Relaxed structures from a DFT study of Ti(CH3) adsorbed on Al-terminated Al3Ti(110)

They can include metastable forms and reference structures, such as a clean host or a free molecule. Learned potentials proposed many of the starting structures, and made any amorphous part.

A slab (Al66CH3Ti19, net moment 0.6 μB), relaxed in rev-vdW-DF2 with the first 48 atoms held:
89
Lattice="10.842 0 0 -2.7105 12.9145 0 0 0 25" pbc="T T F"
Al 1.355 2.152 6
Al 4.066 2.152 6
Al 6.776 2.152 6
Al 9.487 2.152 6
Al -1.355 6.457 6
Al 1.355 6.457 6
Al 4.066 6.457 6
Al 6.776 6.457 6
Al -1.355 10.762 6
Al 1.355 10.762 6
Al 4.066 10.762 6
Al 6.776 10.762 6
Al 0 0 7.355
Ti 2.711 0 7.355
Al 5.421 0 7.355
Ti 8.132 0 7.355
Ti 0 4.305 7.355
Al 2.71 4.305 7.355
Ti 5.421 4.305 7.355
Al 8.132 4.305 7.355
Al 0 8.61 7.355
Ti 2.711 8.61 7.355
Al 5.421 8.61 7.355
Ti 8.131 8.61 7.355
Al 1.355 2.152 8.71
Al 4.066 2.152 8.71
Al 6.776 2.152 8.71
Al 9.487 2.152 8.71
Al -1.355 6.457 8.71
Al 1.355 6.457 8.71
Al 4.066 6.457 8.71
Al 6.776 6.457 8.71
Al -1.355 10.762 8.71
Al 1.355 10.762 8.71
Al 4.066 10.762 8.71
Al 6.776 10.762 8.71
Ti 0 0 10.066
Al 2.711 0 10.066
Ti 5.421 0 10.066
Al 8.132 0 10.066
Al 0 4.305 10.066
Ti 2.71 4.305 10.066
Al 5.421 4.305 10.066
Ti 8.132 4.305 10.066
Ti 0 8.61 10.066
Al 2.711 8.61 10.066
Ti 5.421 8.61 10.066
Al 8.131 8.61 10.066
Al 1.351 2.133 11.426
Al 4.071 2.134 11.425
Al 6.778 2.153 11.403
Al 9.484 2.153 11.405
Al 1.35 6.475 11.424
Al 4.07 6.477 11.426
Al 6.779 6.457 11.405
Al 9.485 6.456 11.403
Al -1.355 10.76 11.406
Al 1.355 10.762 11.4
Al 4.066 10.764 11.406
Al 6.776 10.762 11.412
Al 2.71 4.305 12.699
Ti 8.132 -0.001 12.783
Ti 0.022 4.307 12.826
Ti 5.397 4.303 12.828
Ti 2.71 8.63 12.763
Ti 8.132 8.61 12.783
Ti 0.001 12.894 12.763
Al 0.008 0.004 12.972
Al 5.414 0.006 12.971
Al 8.131 4.305 12.962
Al 0.007 8.604 12.971
Al 5.413 8.606 12.971
Al 6.781 2.14 14.051
Al 9.486 2.14 14.052
Al 1.38 2.171 14.111
Al 4.041 2.167 14.11
Al 1.382 6.439 14.108
Al 4.043 6.442 14.112
Al 6.777 6.47 14.052
Al 9.482 6.47 14.051
Al -1.361 10.763 14.061
Al 1.355 10.762 14.055
Al 4.071 10.762 14.061
Al 6.776 10.762 14.067
Ti 2.716 4.305 15.352
C 2.779 4.307 17.434
H 2.441 3.335 17.837
H 3.815 4.488 17.773
H 2.132 5.104 17.841

A slab (Al66CH3Ti19, net moment 1 μB), relaxed in rev-vdW-DF2 with the first 48 atoms held:
89
Lattice="10.842 0 0 -2.7105 12.9145 0 0 0 25" pbc="T T F"
Al 1.355 2.152 6
Al 4.066 2.152 6
Al 6.776 2.152 6
Al 9.487 2.152 6
Al -1.355 6.457 6
Al 1.355 6.457 6
Al 4.066 6.457 6
Al 6.776 6.457 6
Al -1.355 10.762 6
Al 1.355 10.762 6
Al 4.066 10.762 6
Al 6.776 10.762 6
Al 0 0 7.355
Ti 2.711 0 7.355
Al 5.421 0 7.355
Ti 8.132 0 7.355
Ti 0 4.305 7.355
Al 2.71 4.305 7.355
Ti 5.421 4.305 7.355
Al 8.132 4.305 7.355
Al 0 8.61 7.355
Ti 2.711 8.61 7.355
Al 5.421 8.61 7.355
Ti 8.131 8.61 7.355
Al 1.355 2.152 8.71
Al 4.066 2.152 8.71
Al 6.776 2.152 8.71
Al 9.487 2.152 8.71
Al -1.355 6.457 8.71
Al 1.355 6.457 8.71
Al 4.066 6.457 8.71
Al 6.776 6.457 8.71
Al -1.355 10.762 8.71
Al 1.355 10.762 8.71
Al 4.066 10.762 8.71
Al 6.776 10.762 8.71
Ti 0 0 10.066
Al 2.711 0 10.066
Ti 5.421 0 10.066
Al 8.132 0 10.066
Al 0 4.305 10.066
Ti 2.71 4.305 10.066
Al 5.421 4.305 10.066
Ti 8.132 4.305 10.066
Ti 0 8.61 10.066
Al 2.711 8.61 10.066
Ti 5.421 8.61 10.066
Al 8.131 8.61 10.066
Al 1.361 2.159 11.388
Al 4.06 2.151 11.397
Al 6.769 2.168 11.389
Al 9.491 2.175 11.411
Al 1.353 6.456 11.41
Al 4.066 6.46 11.404
Al 6.776 6.456 11.404
Al 9.485 6.455 11.412
Al 4.064 10.74 11.43
Al 6.775 10.745 11.417
Al -1.352 10.76 11.406
Al 1.349 10.763 11.402
Ti 8.141 0.026 12.676
Ti -0.001 4.284 12.795
Ti 5.416 4.305 12.776
Ti 2.702 8.607 12.78
Ti 8.123 8.615 12.787
Ti 0.001 12.912 12.786
Al 0.001 0.014 12.936
Al 5.412 8.605 12.947
Al 2.71 4.322 12.953
Al 8.131 4.291 12.988
Al -0.01 8.591 12.964
Al 2.719 12.887 12.976
Al 4.046 2.147 14.047
Al 1.38 2.165 14.02
Al 6.721 2.196 14.048
Al 1.343 6.447 14.065
Al 9.478 6.445 14.067
Al 4.06 6.464 14.062
Al 6.769 6.464 14.058
Al 1.333 10.749 14.062
Al 6.758 10.73 14.122
Al -1.361 10.761 14.059
Al 9.494 2.162 14.208
Al 4.036 10.678 14.162
Ti 8.112 0.045 15.134
C 9.382 1.404 16.274
H 9.913 0.439 16.478
H 10.03 2.194 16.68
H 8.449 1.444 16.887

A slab (Al66CH3Ti19), relaxed in rev-vdW-DF2 with the first 48 atoms held:
89
Lattice="10.842 0 0 -2.7105 12.9145 0 0 0 25" pbc="T T F"
Al 1.355 2.152 6
Al 4.066 2.152 6
Al 6.776 2.152 6
Al 9.487 2.152 6
Al -1.355 6.457 6
Al 1.355 6.457 6
Al 4.066 6.457 6
Al 6.776 6.457 6
Al -1.355 10.762 6
Al 1.355 10.762 6
Al 4.066 10.762 6
Al 6.776 10.762 6
Al 0 0 7.355
Ti 2.711 0 7.355
Al 5.421 0 7.355
Ti 8.132 0 7.355
Ti 0 4.305 7.355
Al 2.71 4.305 7.355
Ti 5.421 4.305 7.355
Al 8.132 4.305 7.355
Al 0 8.61 7.355
Ti 2.711 8.61 7.355
Al 5.421 8.61 7.355
Ti 8.131 8.61 7.355
Al 1.355 2.152 8.71
Al 4.066 2.152 8.71
Al 6.776 2.152 8.71
Al 9.487 2.152 8.71
Al -1.355 6.457 8.71
Al 1.355 6.457 8.71
Al 4.066 6.457 8.71
Al 6.776 6.457 8.71
Al -1.355 10.762 8.71
Al 1.355 10.762 8.71
Al 4.066 10.762 8.71
Al 6.776 10.762 8.71
Ti 0 0 10.066
Al 2.711 0 10.066
Ti 5.421 0 10.066
Al 8.132 0 10.066
Al 0 4.305 10.066
Ti 2.71 4.305 10.066
Al 5.421 4.305 10.066
Ti 8.132 4.305 10.066
Ti 0 8.61 10.066
Al 2.711 8.61 10.066
Ti 5.421 8.61 10.066
Al 8.131 8.61 10.066
Al 9.489 2.149 11.406
Al 1.359 2.15 11.404
Al 4.067 2.154 11.408
Al 6.779 2.156 11.413
Al 1.361 6.435 11.423
Al 9.478 6.436 11.435
Al 4.062 6.459 11.401
Al 6.769 6.458 11.401
Al -1.36 10.784 11.425
Al 1.367 10.787 11.406
Al 4.068 10.762 11.399
Al 6.771 10.758 11.394
Al -0.004 8.616 12.685
Ti 2.714 0.007 12.769
Ti 8.134 0.001 12.777
Ti 0.003 4.283 12.765
Ti 5.42 4.307 12.786
Ti 2.688 8.607 12.823
Ti 8.147 8.616 12.81
Al 5.418 0.006 12.964
Al 2.705 4.305 12.966
Al 8.143 4.315 12.98
Al 5.419 8.603 12.954
Al -2.702 12.906 12.998
Al 4.071 6.445 14.046
Al 6.779 6.444 14.046
Al 4.078 10.775 14.038
Al 6.769 10.761 14.024
Al 4.07 2.144 14.06
Al 1.357 2.151 14.06
Al 6.777 2.155 14.067
Al 9.479 2.155 14.06
Al -1.325 6.511 14.138
Al 1.329 6.465 14.098
Al 1.358 10.76 14.068
Al -1.336 10.743 14.201
Ti 0.002 8.692 15.246
C -1.21 9.986 16.354
H -1.729 9.018 16.597
H -1.861 10.787 16.729
H -0.251 10.067 16.939

A slab (Al66CH3Ti19, net moment 0.4 μB), relaxed in rev-vdW-DF2 with the first 48 atoms held:
89
Lattice="10.842 0 0 -2.7105 12.9145 0 0 0 25" pbc="T T F"
Al 1.355 2.152 6
Al 4.066 2.152 6
Al 6.776 2.152 6
Al 9.487 2.152 6
Al -1.355 6.457 6
Al 1.355 6.457 6
Al 4.066 6.457 6
Al 6.776 6.457 6
Al -1.355 10.762 6
Al 1.355 10.762 6
Al 4.066 10.762 6
Al 6.776 10.762 6
Al 0 0 7.355
Ti 2.711 0 7.355
Al 5.421 0 7.355
Ti 8.132 0 7.355
Ti 0 4.305 7.355
Al 2.71 4.305 7.355
Ti 5.421 4.305 7.355
Al 8.132 4.305 7.355
Al 0 8.61 7.355
Ti 2.711 8.61 7.355
Al 5.421 8.61 7.355
Ti 8.131 8.61 7.355
Al 1.355 2.152 8.71
Al 4.066 2.152 8.71
Al 6.776 2.152 8.71
Al 9.487 2.152 8.71
Al -1.355 6.457 8.71
Al 1.355 6.457 8.71
Al 4.066 6.457 8.71
Al 6.776 6.457 8.71
Al -1.355 10.762 8.71
Al 1.355 10.762 8.71
Al 4.066 10.762 8.71
Al 6.776 10.762 8.71
Ti 0 0 10.066
Al 2.711 0 10.066
Ti 5.421 0 10.066
Al 8.132 0 10.066
Al 0 4.305 10.066
Ti 2.71 4.305 10.066
Al 5.421 4.305 10.066
Ti 8.132 4.305 10.066
Ti 0 8.61 10.066
Al 2.711 8.61 10.066
Ti 5.421 8.61 10.066
Al 8.131 8.61 10.066
Al 1.355 2.153 11.406
Al 4.066 2.152 11.409
Al 6.776 2.151 11.406
Al 9.487 2.153 11.405
Al 6.775 6.439 11.415
Al 9.488 6.44 11.415
Al 1.36 6.457 11.403
Al 4.061 6.457 11.403
Al -1.354 10.78 11.414
Al 1.36 10.763 11.403
Al 4.061 10.762 11.403
Al 6.774 10.78 11.415
Ti 8.13 8.61 12.659
Ti 0 4.311 12.784
Ti 5.421 4.308 12.785
Ti 2.711 8.61 12.793
Ti -0.001 12.911 12.785
Ti 5.421 12.909 12.784
Al -0.001 0.012 12.956
Al 5.422 0.014 12.962
Al 2.709 4.291 12.962
Al 8.132 4.293 12.956
Al -0.01 8.61 12.965
Al 5.431 8.61 12.964
Al 1.352 2.147 14.063
Al 4.066 2.152 14.067
Al 6.78 2.158 14.063
Al 9.487 2.152 14.061
Al -1.345 6.403 14.116
Al 6.766 6.403 14.117
Al 1.365 6.454 14.059
Al 4.057 6.453 14.059
Al -1.345 10.817 14.116
Al 1.364 10.766 14.06
Al 4.057 10.766 14.058
Al 6.766 10.817 14.117
Ti 8.128 8.61 15.213
C 8.009 8.61 17.291
H 6.942 8.621 17.573
H 8.491 7.7 17.689
H 8.509 9.51 17.688

A slab (Al66CH3Ti19, net moment 1.3 μB), relaxed in rev-vdW-DF2 with the first 48 atoms held:
89
Lattice="10.842 0 0 -2.7105 12.9145 0 0 0 25" pbc="T T F"
Al 1.355 2.152 6
Al 4.066 2.152 6
Al 6.776 2.152 6
Al 9.487 2.152 6
Al -1.355 6.457 6
Al 1.355 6.457 6
Al 4.066 6.457 6
Al 6.776 6.457 6
Al -1.355 10.762 6
Al 1.355 10.762 6
Al 4.066 10.762 6
Al 6.776 10.762 6
Al 0 0 7.355
Ti 2.711 0 7.355
Al 5.421 0 7.355
Ti 8.132 0 7.355
Ti 0 4.305 7.355
Al 2.71 4.305 7.355
Ti 5.421 4.305 7.355
Al 8.132 4.305 7.355
Al 0 8.61 7.355
Ti 2.711 8.61 7.355
Al 5.421 8.61 7.355
Ti 8.131 8.61 7.355
Al 1.355 2.152 8.71
Al 4.066 2.152 8.71
Al 6.776 2.152 8.71
Al 9.487 2.152 8.71
Al -1.355 6.457 8.71
Al 1.355 6.457 8.71
Al 4.066 6.457 8.71
Al 6.776 6.457 8.71
Al -1.355 10.762 8.71
Al 1.355 10.762 8.71
Al 4.066 10.762 8.71
Al 6.776 10.762 8.71
Ti 0 0 10.066
Al 2.711 0 10.066
Ti 5.421 0 10.066
Al 8.132 0 10.066
Al 0 4.305 10.066
Ti 2.71 4.305 10.066
Al 5.421 4.305 10.066
Ti 8.132 4.305 10.066
Ti 0 8.61 10.066
Al 2.711 8.61 10.066
Ti 5.421 8.61 10.066
Al 8.131 8.61 10.066
Al 1.358 2.136 11.403
Al 4.07 2.15 11.405
Al 9.489 2.136 11.422
Al 6.775 2.158 11.403
Al -1.353 6.475 11.425
Al 1.356 6.473 11.404
Al 4.069 6.459 11.406
Al 6.775 6.451 11.403
Al -1.357 10.762 11.405
Al 1.352 10.763 11.408
Al 4.062 10.763 11.408
Al 6.774 10.762 11.405
Ti 0.021 4.303 12.698
Ti 2.701 0.01 12.788
Ti 5.421 4.305 12.792
Ti 2.699 8.604 12.788
Ti 8.122 8.613 12.777
Ti 5.412 12.912 12.779
Al 2.72 4.304 12.941
Al 8.146 4.309 12.989
Al -0.012 8.619 12.955
Al 5.411 8.625 12.961
Al 2.7 12.9 12.961
Al 8.123 12.907 12.957
Al 1.35 2.13 14.088
Al 4.065 2.149 14.057
Al 6.755 2.144 14.058
Al 9.449 2.073 14.126
Al 1.345 6.48 14.083
Al 4.062 6.46 14.06
Al 6.755 6.468 14.06
Al 9.448 6.543 14.134
Al -1.366 10.763 14.06
Al 1.34 10.758 14.064
Al 4.052 10.761 14.066
Al 6.768 10.77 14.06
Ti -0.115 4.297 15.255
H 2.355 4.171 16.729
C 1.26 4.186 16.826
H 0.946 3.307 17.427
H 0.974 5.101 17.394
